Relaxed surfaces of Tb2Ni2In (Cmmm)

Miller indices refer to the conventional cell with roughly a = 3.9 Å, b = 14.2 Å, c = 3.7 Å. A slab's termination, or an adsorbate's site, needn't be the most stable one. Unless it was free, the lattice is the bulk crystal's, which may come from another functional.

A (111) slab (4 In, 8 Ni and 8 Tb atoms), relaxed in r2SCAN:
20
Lattice="5.3443 0 0 -1.3986 7.2417 0 0 0 24.3008" pbc="T T F"
Ni 4.045 4.088 7.899
Tb 1.4 4.78 7.953
In -1.282 6.777 8.202
Tb 2.801 1.455 8.627
Ni 0.082 2.278 8.675
Ni 1.535 3.457 10.276
Tb 4.21 4.323 10.473
In 1.535 6.248 10.835
Tb 0.259 0.976 11.186
Ni 2.938 1.814 11.347
Ni 4.305 2.969 12.953
Tb 1.64 3.806 13.115
In -1.035 5.776 13.466
Tb 3.033 0.459 13.828
Ni 0.363 1.325 14.025
Ni 1.817 2.504 15.625
Tb 4.442 3.327 15.674
In 1.782 5.247 16.099
Tb 0.499 0.002 16.348
Ni 3.198 0.694 16.401

A (111) slab with Cl added as an adsorbate (1 Cl, 8 In, 16 Ni and 16 Tb atoms), relaxed in r2SCAN with the first 20 atoms held:
41
Lattice="3.9457 7.2417 0 -6.7429 7.2417 0 0 0 24.3008" pbc="T T F"
Ni -1.299 4.088 6.649
Ni -2.698 11.33 6.649
Tb -3.945 4.78 6.703
Tb 1.4 4.78 6.703
In -1.282 6.777 6.952
In -2.681 14.018 6.952
Ni 0.082 2.278 7.425
Tb -3.942 8.697 7.377
Tb 1.402 8.697 7.377
Ni -1.316 9.52 7.425
Ni 1.535 3.457 9.026
Ni 0.137 10.698 9.026
Tb -1.134 4.323 9.223
Tb -2.533 11.565 9.223
In -3.809 6.248 9.585
In 1.535 6.248 9.585
Tb 0.259 0.976 9.936
Tb -1.14 8.217 9.936
Ni -3.805 9.055 10.097
Ni 1.539 9.055 10.097
Ni -1.035 2.973 11.721
Ni -2.437 10.209 11.703
Tb 0.25 11.041 11.85
Tb 1.632 3.809 11.862
In -2.421 13.015 12.244
In -1.038 5.763 12.261
Tb -3.709 7.704 12.558
Tb 1.627 7.705 12.568
Ni 0.348 1.338 12.788
Ni -1.041 8.559 12.774
Ni -4.939 9.76 14.339
Ni 0.405 9.755 14.336
Tb -2.3 10.53 14.426
Tb -0.923 3.366 14.563
In -3.695 5.262 14.754
In 1.922 5.274 14.755
Tb -6.244 7.279 15.121
Ni -3.555 7.942 15.103
Ni 1.789 7.967 15.112
Tb -0.9 7.166 15.185
Cl -0.847 4.973 16.767

A (111) slab with Cl added as an adsorbate (1 Cl, 8 In, 16 Ni and 16 Tb atoms), relaxed in r2SCAN with the first 20 atoms held:
41
Lattice="3.9457 7.2417 0 -6.7429 7.2417 0 0 0 24.3008" pbc="T T F"
Ni -1.299 4.088 6.649
Ni -2.698 11.33 6.649
Tb -3.945 4.78 6.703
Tb 1.4 4.78 6.703
In -1.282 6.777 6.952
In -2.681 14.018 6.952
Ni 0.082 2.278 7.425
Tb -3.942 8.697 7.377
Tb 1.402 8.697 7.377
Ni -1.316 9.52 7.425
Ni 1.535 3.457 9.026
Ni 0.137 10.698 9.026
Tb -1.134 4.323 9.223
Tb -2.533 11.565 9.223
In -3.809 6.248 9.585
In 1.535 6.248 9.585
Tb 0.259 0.976 9.936
Tb -1.14 8.217 9.936
Ni -3.805 9.055 10.097
Ni 1.539 9.055 10.097
Ni -1.043 2.967 11.726
Ni -2.429 10.216 11.708
Tb 0.243 11.056 11.849
Tb 1.635 3.796 11.866
In -2.447 13.024 12.238
In -1.023 5.745 12.253
Tb -3.707 7.7 12.557
Tb 1.635 7.708 12.587
Ni 0.349 1.33 12.805
Ni -1.048 8.544 12.754
Ni -4.867 9.755 14.31
Ni 0.401 9.769 14.304
Tb -2.276 10.578 14.419
Tb -0.886 3.281 14.567
In -3.518 5.243 14.815
In 1.81 5.279 14.8
Tb -0.859 7.243 15.096
Ni -3.501 7.943 15.118
Tb -6.171 7.256 15.16
Ni 1.755 7.919 15.25
Cl -0.713 1.705 16.844

A (111) slab with OH added as an adsorbate (1 H, 8 In, 16 Ni, 1 O and 16 Tb atoms), relaxed in r2SCAN with the first 20 atoms held:
42
Lattice="3.9457 7.2417 0 -6.7429 7.2417 0 0 0 24.3008" pbc="T T F"
Ni -1.299 4.088 6.649
Ni -2.698 11.33 6.649
Tb -3.945 4.78 6.703
Tb 1.4 4.78 6.703
In -1.282 6.777 6.952
In -2.681 14.018 6.952
Ni 0.082 2.278 7.425
Tb -3.942 8.697 7.377
Tb 1.402 8.697 7.377
Ni -1.316 9.52 7.425
Ni 1.535 3.457 9.026
Ni 0.137 10.698 9.026
Tb -1.134 4.323 9.223
Tb -2.533 11.565 9.223
In -3.809 6.248 9.585
In 1.535 6.248 9.585
Tb 0.259 0.976 9.936
Tb -1.14 8.217 9.936
Ni -3.805 9.055 10.097
Ni 1.539 9.055 10.097
Ni -1.034 2.964 11.707
Ni -2.423 10.211 11.705
Tb 1.652 3.8 11.855
Tb 0.241 11.055 11.86
In -2.427 13.013 12.217
In -1.025 5.771 12.26
Tb -3.712 7.71 12.579
Tb 1.641 7.697 12.562
Ni 0.371 1.323 12.772
Ni -1.036 8.587 12.779
Ni 0.406 9.762 14.346
Tb -0.903 3.257 14.437
Ni -4.938 9.754 14.353
Tb -2.33 10.657 14.559
In -3.391 5.276 14.758
In 1.582 5.257 14.76
Tb -0.912 7.31 15.126
Ni 1.776 7.926 15.118
Ni -3.57 7.97 15.135
Tb -6.257 7.079 15.17
O -2.371 12.286 16.156
H -2.879 12.111 16.955

A (111) slab with OH added as an adsorbate (1 H, 8 In, 16 Ni, 1 O and 16 Tb atoms), relaxed in r2SCAN with the first 20 atoms held:
42
Lattice="3.9457 7.2417 0 -6.7429 7.2417 0 0 0 24.3008" pbc="T T F"
Ni -1.299 4.088 6.649
Ni -2.698 11.33 6.649
Tb -3.945 4.78 6.703
Tb 1.4 4.78 6.703
In -1.282 6.777 6.952
In -2.681 14.018 6.952
Ni 0.082 2.278 7.425
Tb -3.942 8.697 7.377
Tb 1.402 8.697 7.377
Ni -1.316 9.52 7.425
Ni 1.535 3.457 9.026
Ni 0.137 10.698 9.026
Tb -1.134 4.323 9.223
Tb -2.533 11.565 9.223
In -3.809 6.248 9.585
In 1.535 6.248 9.585
Tb 0.259 0.976 9.936
Tb -1.14 8.217 9.936
Ni -3.805 9.055 10.097
Ni 1.539 9.055 10.097
Ni -1.028 2.977 11.708
Ni -2.439 10.203 11.721
Tb 1.644 3.817 11.853
Tb 0.24 11.042 11.867
In -1.045 5.787 12.236
In -2.42 12.983 12.251
Tb -3.713 7.705 12.584
Tb 1.645 7.7 12.562
Ni 0.355 1.303 12.749
Ni -1.041 8.575 12.789
Ni -4.949 9.774 14.315
Ni 0.511 9.767 14.304
Tb -0.864 3.336 14.423
Tb -2.268 10.487 14.59
In 1.844 5.235 14.837
In -3.526 5.277 14.811
Tb -6.202 7.241 15.088
Ni 1.855 7.937 15.134
Tb -0.819 7.299 15.157
Ni -3.594 7.9 15.219
O -2.023 8.891 16.255
H -2.203 9.027 17.19
